Relaxed crystal structures

Nb3N (C2221), relaxed in r2SCAN:
{"group": "C222_1", "cell": {"a": 5.006, "b": 9.54, "c": 5.017}, "sites": [["Nb", "4a", 0.2054, 0, 0], ["Nb", "8c", 0.1988, 0.3286, 0.027], ["N", "4b", 0, 0.1573, 0.25]]}

Nb3N (Cmcm), relaxed in r2SCAN:
{"group": "Cmcm", "cell": {"a": 2.911, "b": 9.364, "c": 8.799}, "sites": [["Nb", "4c", 0, 0.3855, 0.25], ["Nb", "8f", 0, 0.1237, 0.0764], ["N", "4c", 0, 0.6487, 0.25]]}

Nb3B (Cmcm), relaxed in r2SCAN:
{"group": "Cmcm", "cell": {"a": 3.344, "b": 9.337, "c": 7.715}, "sites": [["Nb", "4c", 0, 0.449, 0.25], ["Nb", "8f", 0, 0.1468, 0.0557], ["B", "4c", 0, 0.7393, 0.25]]}

Nb3N (C2/m), relaxed in r2SCAN:
{"group": "C2/m", "cell": {"a": 8.761, "b": 4.589, "c": 3.02, "beta": 99.17}, "sites": [["Nb", "2b", 0, 0.5, 0], ["Nb", "4i", 0.1714, 0, 0.5951], ["N", "2a", 0, 0, 0]]}

Nb3N (Cmcm), relaxed in r2SCAN:
{"group": "Cmcm", "cell": {"a": 2.965, "b": 10.178, "c": 8.064}, "sites": [["Nb", "4c", 0, 0.4009, 0.25], ["Nb", "8f", 0, 0.1356, 0.0785], ["N", "4b", 0, 0.5, 0]]}

Nb3N (P21/m), relaxed in r2SCAN:
{"group": "P2_1/m", "cell": {"a": 2.983, "b": 8.253, "c": 4.906, "beta": 95.14}, "sites": [["Nb", "2e", 0.9883, 0.25, 0.7803], ["Nb", "4f", 0.5483, 0.0847, 0.2701], ["N", "2a", 0, 0, 0]]}

Nb3Ru (Pm-3n), relaxed in r2SCAN:
{"group": "Pm-3n", "cell": {"a": 5.142}, "sites": [["Nb", "6c", 0.25, 0, 0.5], ["Ru", "2a", 0, 0, 0]]}

Nb3N (P-6m2), relaxed in r2SCAN:
{"group": "P-6m2", "cell": {"a": 2.967, "c": 7.903}, "sites": [["Nb", "1a", 0, 0, 0], ["Nb", "2h", "1/3", "2/3", 0.3216], ["N", "1f", "2/3", "1/3", 0.5]]}

Nb3Tc (Fm-3m), relaxed in r2SCAN:
{"group": "Fm-3m", "cell": {"a": 6.459}, "sites": [["Nb", "8c", 0.25, 0.25, 0.25], ["Nb", "4b", 0.5, 0.5, 0.5], ["Tc", "4a", 0, 0, 0]]}

Nb3N (C2221), relaxed in PBEsol:
{"group": "C222_1", "cell": {"a": 5.032, "b": 9.355, "c": 4.972}, "sites": [["Nb", "4a", 0.1935, 0, 0], ["Nb", "8c", 0.1871, 0.3286, 0.0173], ["N", "4b", 0, 0.1594, 0.25]]}
